Relaxed crystal structures

In2SbTe5 (I4/mmm), relaxed in r2SCAN+rVV10:
{"group": "I4/mmm", "cell": {"a": 6.208, "c": 12.724}, "sites": [["In", "4d", 0, 0.5, 0.25], ["Sb", "2a", 0, 0, 0], ["Te", "2b", 0, 0, 0.5], ["Te", "4c", 0, 0.5, 0], ["Te", "4e", 0, 0, 0.2398]]}

In2SbTe5 (C2/m), relaxed in r2SCAN+rVV10:
{"group": "C2/m", "cell": {"a": 7.587, "b": 4.36, "c": 34.029, "beta": 96.89}, "sites": [["Te", "4i", 0.1303, 0, 0.0321], ["In", "4i", -0.0434, 0, 0.0981], ["Te", "4i", 0.3276, 0, 0.1393], ["Te", "4i", 0.7356, 0, 0.2339], ["In", "4i", 0.0923, 0, 0.2734], ["Te", "4i", 0.0718, 0, 0.3526], ["Sb", "4i", 0.4277, 0, 0.4079], ["Te", "4i", 0.7969, 0, 0.4571]]}

In2SbTe5 (P-3m1), relaxed in r2SCAN+rVV10:
{"group": "P-3m1", "cell": {"a": 4.316, "c": 100.472}, "sites": [["Te", "1a", 0, 0, 0], ["Te", "2d", "1/3", "2/3", 0.0177], ["Te", "2d", "2/3", "1/3", 0.0457], ["Sb", "2c", 0, 0, 0.0626], ["Te", "2d", "1/3", "2/3", 0.0821], ["Sb", "2d", "2/3", "1/3", 0.1017], ["Te", "2c", 0, 0, 0.1185], ["Te", "2d", "1/3", "2/3", 0.1486], ["In", "2d", "2/3", "1/3", 0.1633], ["Te", "2c", 0, 0, 0.1811], ["In", "2c", 0, 0, 0.2082], ["Te", "2d", "1/3", "2/3", 0.2218], ["Te", "2d", "2/3", "1/3", 0.2546], ["In", "2c", 0, 0, 0.2682], ["Te", "2c", 0, 0, 0.2953], ["In", "2d", "1/3", "2/3", 0.3132], ["Te", "2d", "2/3", "1/3", 0.3278], ["Te", "2c", 0, 0, 0.3591], ["In", "2d", "1/3", "2/3", 0.3738], ["Te", "2d", "2/3", "1/3", 0.3916], ["In", "2d", "2/3", "1/3", 0.4187], ["Te", "2c", 0, 0, 0.4323], ["Te", "2d", "1/3", "2/3", 0.4638], ["Sb", "2d", "2/3", "1/3", 0.4805], ["Te", "1b", 0, 0, 0.5]]}

In2SbTe5 (C2/m), relaxed in r2SCAN+rVV10:
{"group": "C2/m", "cell": {"a": 46.025, "b": 4.349, "c": 6.047, "beta": 101.71}, "sites": [["Sb", "4i", 0.7868, 0, 0.9155], ["Te", "4i", 0.2412, 0, 0.7162], ["Te", "4i", 0.3248, 0, 0.2032], ["In", "4i", 0.3714, 0, -0.0153], ["Te", "4i", 0.4294, 0, 0.278], ["Te", "4i", 0.8773, 0, 0.6899], ["In", "4i", 0.935, 0, -0.0196], ["Te", "4i", 0.983, 0, 0.7822]]}

In2SbTe5 (P-3m1), relaxed in r2SCAN+rVV10:
{"group": "P-3m1", "cell": {"a": 4.335, "c": 101.614}, "sites": [["Te", "1a", 0, 0, 0], ["Te", "2d", "1/3", "2/3", 0.0174], ["Te", "2d", "2/3", "1/3", 0.0449], ["Sb", "2c", 0, 0, 0.0615], ["Te", "2d", "1/3", "2/3", 0.0801], ["In", "2d", "1/3", "2/3", 0.1068], ["Te", "2d", "2/3", "1/3", 0.1201], ["Te", "2c", 0, 0, 0.1523], ["In", "2d", "1/3", "2/3", 0.1656], ["Te", "2d", "1/3", "2/3", 0.1923], ["Sb", "2d", "2/3", "1/3", 0.2108], ["Te", "2c", 0, 0, 0.2273], ["Te", "2d", "1/3", "2/3", 0.257], ["In", "2d", "2/3", "1/3", 0.2715], ["Te", "2c", 0, 0, 0.2891], ["In", "2c", 0, 0, 0.3159], ["Te", "2d", "1/3", "2/3", 0.3292], ["Te", "2c", 0, 0, 0.3626], ["In", "2d", "1/3", "2/3", 0.3759], ["Te", "2d", "1/3", "2/3", 0.4027], ["In", "2d", "2/3", "1/3", 0.4203], ["Te", "2c", 0, 0, 0.4347], ["Te", "2d", "1/3", "2/3", 0.4642], ["Sb", "2d", "2/3", "1/3", 0.4807], ["Te", "1b", 0, 0, 0.5]]}

In2Te3 (R3m), relaxed in r2SCAN+rVV10:
{"group": "R3m", "cell": {"a": 4.331, "c": 31.828}, "sites": [["Te", "3a", 0, 0, 0], ["In", "3a", "1/3", "2/3", 0.0419], ["Te", "3a", "1/3", "2/3", 0.128], ["In", "3a", "2/3", "1/3", 0.1832], ["Te", "3a", 0, 0, 0.2299]]}

In2SbTe5 (Cm), relaxed in r2SCAN+rVV10:
{"group": "Cm", "cell": {"a": 7.536, "b": 4.294, "c": 67.106, "beta": 95.1}, "sites": [["Te", "2a", 0, 0, 0], ["Te", "2a", 0.6306, 0, 0.0295], ["In", "2a", 0.4703, 0, 0.0654], ["Te", "2a", 0.829, 0, 0.0866], ["Te", "2a", 0.2093, 0, 0.1352], ["In", "2a", 0.5565, 0, 0.1554], ["Te", "2a", 0.6, 0, 0.1962], ["In", "2a", -0.0438, 0, 0.2229], ["Te", "2a", 0.3053, 0, 0.2451], ["Te", "2a", 0.6718, 0, 0.2902], ["Sb", "2a", 0.024, 0, 0.3152], ["Te", "2a", 0.3785, 0, 0.3448], ["Sb", "2a", 0.7331, 0, 0.374], ["Te", "2a", 0.0851, 0, 0.3992], ["Te", "2a", 0.4501, 0, 0.4428], ["Sb", "2a", 0.8021, 0, 0.468], ["Te", "2a", 0.1568, 0, 0.4974], ["Sb", "2a", 0.5112, 0, 0.5268], ["Te", "2a", 0.8635, 0, 0.5519], ["Te", "2a", 0.2298, 0, 0.597], ["In", "2a", 0.5788, 0, 0.619], ["Te", "2a", 0.9349, 0, 0.6459], ["In", "2a", 0.9778, 0, 0.6866], ["Te", "2a", 0.3252, 0, 0.7069], ["Te", "2a", 0.6917, 0, 0.7562], ["In", "2a", 1.039, 0, 0.7764], ["Te", "2a", 0.083, 0, 0.8172], ["In", "2a", 0.4394, 0, 0.8439], ["Te", "2a", 0.7882, 0, 0.866], ["Te", "2a", 0.1713, 0, 0.9135], ["In", "2a", 0.529, 0, 0.9344], ["Te", "2a", 0.3712, 0, 0.9706]]}

In2SbTe5 (P1), relaxed in r2SCAN+rVV10:
{"group": "P1", "cell": {"a": 7.46, "b": 7.482, "c": 35.162, "alpha": 90.55, "beta": 90.07, "gamma": 119.74}, "sites": [["Te", "1a", 0.105, 0.04, 0], ["Te", "1a", 0.6966, 0.3444, -0.0095], ["Te", "1a", 0.394, 0.7366, -0.0098], ["In", "1a", 0.7191, 0.7001, 0.0192], ["In", "1a", 1.0619, 0.3846, 0.0181], ["Te", "1a", 0.3715, 0.0557, 0.0783], ["Te", "1a", 0.6923, 0.7575, 0.0988], ["Te", "1a", -0.0124, 0.35, 0.0982], ["In", "1a", 0.0515, 0.7417, 0.1189], ["In", "1a", 0.3614, 0.3724, 0.1199], ["Te", "1a", 0.7146, 0.0726, 0.1913], ["Te", "1a", 0.017, 0.6771, 0.1984], ["Te", "1a", 0.4201, 0.3704, 0.1994], ["In", "1a", 0.035, 0.045, 0.2236], ["In", "1a", 0.4018, 0.727, 0.2225], ["Te", "1a", 0.7316, 0.3927, 0.2906], ["Te", "1a", 0.0369, 0.0946, 0.3031], ["Te", "1a", 0.3331, 0.6862, 0.3019], ["In", "1a", 0.3962, 0.0781, 0.3246], ["In", "1a", 0.7064, 0.708, 0.3259], ["Te", "1a", 0.0541, 0.4039, 0.3941], ["Te", "1a", 0.3531, 0.0146, 0.404], ["Te", "1a", 0.7582, 0.7107, 0.4054], ["In", "1a", 0.7399, 0.0675, 0.428], ["In", "1a", 0.3722, 0.3856, 0.4296], ["Te", "1a", 0.0632, 0.7107, 0.4929], ["Te", "1a", 0.6686, 0.01, 0.5065], ["Te", "1a", 0.3721, 0.4172, 0.5095], ["In", "1a", 0.0438, 0.0255, 0.5301], ["In", "1a", 0.7356, 0.4014, 0.5305], ["Te", "1a", 0.0489, 0.0111, 0.6093], ["Te", "1a", 0.715, 0.3778, 0.6095], ["Te", "1a", 0.3984, 0.9759, 0.607], ["Te", "1a", 0.7272, 0.0194, 0.6981], ["Te", "1a", 0.06, 0.6839, 0.6982], ["Te", "1a", 0.3921, 0.3567, 0.6978], ["Sb", "1a", 0.3959, 0.0209, 0.7458], ["Sb", "1a", 0.7238, 0.6846, 0.7457], ["Sb", "1a", 0.0617, 0.3568, 0.7459], ["Te", "1a", 0.0635, 0.0258, 0.8029], ["Te", "1a", 0.3952, 0.6943, 0.8014], ["Te", "1a", 0.7273, 0.3589, 0.8018], ["Sb", "1a", 0.7318, 0.0289, 0.8588], ["Sb", "1a", 0.0607, 0.6965, 0.8584], ["Sb", "1a", 0.3931, 0.3592, 0.858], ["Te", "1a", 0.3946, 0.0327, 0.9051], ["Te", "1a", 0.7341, 0.7028, 0.9066], ["Te", "1a", 0.0632, 0.3613, 0.9065]]}

In2SbTe5 (P1), relaxed in r2SCAN+rVV10:
{"group": "P1", "cell": {"a": 7.478, "b": 7.488, "c": 58.252, "alpha": 89.12, "beta": 90.92, "gamma": 119.73}, "sites": [["Te", "1a", 0.016, 0.005, 0.9864], ["Te", "1a", 0.6342, 0.3002, 0.0001], ["Te", "1a", 0.3578, 0.6989, 0.9907], ["In", "1a", 0.7107, 0.6996, 0.0124], ["In", "1a", 0.0344, 0.3314, 0.0094], ["Te", "1a", 0.4014, 0.0368, 0.052], ["Te", "1a", 0.7013, 0.7438, 0.0601], ["Te", "1a", 0.0013, 0.3287, 0.058], ["In", "1a", 0.0588, 0.7161, 0.0714], ["In", "1a", 0.374, 0.3506, 0.0728], ["Te", "1a", 0.7228, 0.0403, 0.1148], ["Te", "1a", 0.0212, 0.6419, 0.1193], ["Te", "1a", 0.4249, 0.3408, 0.1206], ["In", "1a", 0.04, 0.0083, 0.1349], ["In", "1a", 0.4084, 0.6963, 0.1342], ["Te", "1a", 0.7358, 0.3529, 0.1754], ["Te", "1a", 0.0432, 0.0524, 0.1828], ["Te", "1a", 0.3401, 0.6463, 0.1819], ["In", "1a", 0.4023, 0.0342, 0.1959], ["In", "1a", 0.7125, 0.6647, 0.1968], ["Te", "1a", 0.0644, 0.3541, 0.2377], ["Te", "1a", 0.3611, 0.959, 0.2437], ["Te", "1a", 0.7665, 0.6598, 0.2447], ["In", "1a", 0.7499, 0.0156, 0.258], ["In", "1a", 0.3813, 0.3275, 0.2588], ["Te", "1a", 0.0766, 0.6716, 0.2995], ["Te", "1a", 0.682, 0.9666, 0.3058], ["Te", "1a", 0.3837, 0.372, 0.3067], ["In", "1a", 0.0536, 0.9844, 0.3208], ["In", "1a", 0.7425, 0.3534, 0.32], ["Te", "1a", 0.4033, 0.6734, 0.3614], ["Te", "1a", 0.106, 0.9794, 0.3686], ["Te", "1a", 0.701, 0.278, 0.3678], ["In", "1a", 0.0907, 0.3359, 0.3821], ["In", "1a", 0.7198, 0.6465, 0.3825], ["Te", "1a", 0.4152, 0.9947, 0.4234], ["Te", "1a", 0.0259, 0.2908, 0.4299], ["Te", "1a", 0.7217, 0.6949, 0.4303], ["In", "1a", 0.0798, 0.6765, 0.4438], ["In", "1a", 0.3977, 0.308, 0.4452], ["Te", "1a", 0.7211, 0.9906, 0.4837], ["Te", "1a", 0.0214, 0.5972, 0.4911], ["Te", "1a", 0.4284, 0.2997, 0.4934], ["In", "1a", 0.037, 0.9677, 0.5055], ["In", "1a", 0.411, 0.6587, 0.5058], ["Te", "1a", 0.0295, 0.971, 0.5534], ["Te", "1a", 0.3763, 0.6345, 0.5536], ["Te", "1a", 0.9797, 0.3106, 0.5511], ["Te", "1a", 0.0296, 0.6374, 0.6069], ["Te", "1a", 0.6973, 0.9726, 0.607], ["Te", "1a", 0.3635, 0.3032, 0.6069], ["In", "1a", 0.3636, 0.9681, 0.6334], ["In", "1a", 0.6967, 0.6345, 0.6333], ["Sb", "1a", 0.0312, 0.3028, 0.6329], ["Te", "1a", 0.0325, 0.9558, 0.6673], ["Te", "1a", 0.3782, 0.6474, 0.6671], ["Te", "1a", 0.692, 0.3022, 0.6672], ["Sb", "1a", 0.7054, 0.9668, 0.7001], ["Sb", "1a", 0.0358, 0.629, 0.7], ["Sb", "1a", 0.3666, 0.2967, 0.7004], ["Te", "1a", 0.3713, 0.9635, 0.7289], ["Te", "1a", 0.7039, 0.6287, 0.7289], ["Te", "1a", 0.0393, 0.2955, 0.7298], ["Te", "1a", 0.0432, 0.9573, 0.7782], ["Te", "1a", 0.3767, 0.6256, 0.7782], ["Te", "1a", 0.7098, 0.2905, 0.7782], ["Sb", "1a", 0.709, 0.9532, 0.8074], ["Sb", "1a", 0.0489, 0.6257, 0.8069], ["Sb", "1a", 0.3808, 0.2856, 0.8065], ["Te", "1a", 0.3817, 0.9533, 0.8409], ["Te", "1a", 0.7135, 0.6176, 0.8414], ["Te", "1a", 0.0475, 0.2849, 0.8417], ["Sb", "1a", 0.04, 0.9439, 0.8742], ["Sb", "1a", 0.387, 0.6171, 0.8745], ["Sb", "1a", 0.7283, 0.2816, 0.8746], ["Te", "1a", 0.7224, 0.9482, 0.9039], ["Te", "1a", 0.0532, 0.6128, 0.9038], ["Te", "1a", 0.3807, 0.2757, 0.9027], ["Te", "1a", 0.7322, 0.4653, 0.9558], ["Te", "1a", 0.3794, 0.4932, 0.9498]]}

In2SbTe5 (P1), relaxed in r2SCAN+rVV10:
{"group": "P1", "cell": {"a": 7.5, "b": 7.49, "c": 57.502, "alpha": 91.45, "beta": 91.62, "gamma": 119.74}, "sites": [["Te", "1a", 0.01, 0.995, 0.99], ["Te", "1a", 0.6147, 0.3055, 1.0007], ["Te", "1a", 0.3541, 0.6832, 0.9904], ["In", "1a", 0.7084, 0.7075, 0.016], ["In", "1a", 0.0112, 0.3392, 0.008], ["Te", "1a", 0.3649, 0.0109, 0.0535], ["Te", "1a", 0.6775, 0.7364, 0.064], ["Te", "1a", -0.0252, 0.3216, 0.0576], ["In", "1a", 0.0363, 0.7078, 0.0746], ["In", "1a", 0.3461, 0.3398, 0.0731], ["Te", "1a", 0.7129, 0.06, 0.1185], ["Te", "1a", 0.0107, 0.6551, 0.1231], ["Te", "1a", 0.4106, 0.3561, 0.1221], ["In", "1a", 0.0365, 0.032, 0.1377], ["In", "1a", 0.4043, 0.7185, 0.1369], ["Te", "1a", 0.7458, 0.3936, 0.1789], ["Te", "1a", 0.058, 0.0981, 0.1864], ["Te", "1a", 0.355, 0.6903, 0.1856], ["In", "1a", 0.4192, 0.0843, 0.1995], ["In", "1a", 0.7321, 0.7174, 0.2004], ["Te", "1a", 0.0945, 0.4296, 0.2423], ["Te", "1a", 0.3936, 1.0352, 0.2482], ["Te", "1a", 0.7989, 0.7367, 0.2491], ["In", "1a", 0.7864, 0.0985, 0.2624], ["In", "1a", 0.4187, 0.4111, 0.2631], ["Te", "1a", 0.1303, 0.774, 0.3053], ["Te", "1a", 0.7364, 1.0717, 0.311], ["Te", "1a", 0.4382, 0.4777, 0.3118], ["In", "1a", 0.1126, 1.0983, 0.3261], ["In", "1a", 0.7993, 0.4645, 0.3252], ["Te", "1a", 0.4758, 0.8107, 0.3676], ["Te", "1a", 0.1789, 1.1188, 0.3748], ["Te", "1a", 0.7737, 0.4142, 0.3739], ["In", "1a", 0.1682, 0.4822, 0.3881], ["In", "1a", 0.7986, 0.7901, 0.3885], ["Te", "1a", 0.5015, 1.1539, 0.431], ["Te", "1a", 0.1187, 0.459, 0.4368], ["Te", "1a", 0.8146, 0.8593, 0.437], ["In", "1a", 0.1731, 0.8477, 0.4519], ["In", "1a", 0.4934, 0.4821, 0.4521], ["Te", "1a", 0.8309, 1.1914, 0.4888], ["Te", "1a", 0.1374, 0.8098, 0.5008], ["Te", "1a", 0.5425, 0.5076, 0.5011], ["In", "1a", 0.1502, 1.1898, 0.5129], ["In", "1a", 0.5346, 0.8773, 0.5126], ["Te", "1a", 0.1109, 1.2047, 0.5614], ["Te", "1a", 0.2053, 0.831, 0.5726], ["Te", "1a", 0.8971, 0.4262, 0.5596], ["Te", "1a", 0.5972, -0.0889, 0.5614], ["Te", "1a", 0.2214, 0.5205, 0.6206], ["Te", "1a", 0.8831, 0.8604, 0.6199], ["Te", "1a", 0.555, 0.2011, 0.6197], ["In", "1a", 0.5625, 0.8758, 0.6464], ["In", "1a", 0.8987, 0.5415, 0.6467], ["Sb", "1a", 0.2305, 0.2, 0.6469], ["Te", "1a", 0.2383, 0.8553, 0.6811], ["Te", "1a", 0.5853, 0.5437, 0.6817], ["Te", "1a", 0.8931, 0.1967, 0.6813], ["Sb", "1a", 0.9208, 0.887, 0.7145], ["Sb", "1a", 0.2555, 0.5497, 0.7151], ["Sb", "1a", 0.5871, 0.2216, 0.7145], ["Te", "1a", 0.5969, 0.8882, 0.7439], ["Te", "1a", 0.93, 0.5543, 0.7439], ["Te", "1a", 0.2648, 0.2233, 0.7447], ["Te", "1a", 0.2851, 0.907, 0.7933], ["Te", "1a", 0.6197, 0.5738, 0.7933], ["Te", "1a", 0.952, 0.2394, 0.7933], ["Sb", "1a", 0.9613, 0.9168, 0.8228], ["Sb", "1a", 0.2996, 0.593, 0.8221], ["Sb", "1a", 0.638, 0.2555, 0.8223], ["Te", "1a", 0.6444, 0.931, 0.8571], ["Te", "1a", 0.9792, 0.5972, 0.8571], ["Te", "1a", 0.3102, 0.2647, 0.8579], ["Sb", "1a", 0.3245, 0.9607, 0.8905], ["Sb", "1a", 0.6672, 0.6187, 0.8911], ["Sb", "1a", 0.9983, 0.2754, 0.8907], ["Te", "1a", 1.0066, 0.9581, 0.9207], ["Te", "1a", 0.3364, 0.623, 0.9197], ["Te", "1a", 0.6687, 0.2881, 0.9207], ["Te", "1a", 0.4852, 0.4608, 0.9604]]}

In2SbTe5 (C2/m), relaxed in r2SCAN+rVV10:
{"group": "C2/m", "cell": {"a": 20.685, "b": 4.24, "c": 25.416, "beta": 113.39}, "sites": [["In", "4i", 0.048, 0, 0.3278], ["In", "4i", 0.1482, 0, 0.9841], ["In", "4i", 0.3535, 0, 0.2983], ["In", "4i", 0.3436, 0, 0.5137], ["Sb", "4i", 0.2604, 0, 0.8601], ["Sb", "4i", 0.4629, 0, 0.1734], ["Te", "4i", 0.002, 0, 0.8901], ["Te", "4i", 0.0986, 0, 0.5396], ["Te", "4i", 0.0997, 0, 0.7627], ["Te", "4i", 0.1956, 0, 0.4238], ["Te", "4i", 0.2038, 0, 0.2038], ["Te", "4i", 0.2011, 0, 0.6486], ["Te", "4i", 0.2998, 0, 0.0749], ["Te", "4i", 0.3958, 0, 0.9571], ["Te", "4i", 0.4032, 0, 0.7305], ["Te", "4i", 0.4935, 0, 0.6106]]}
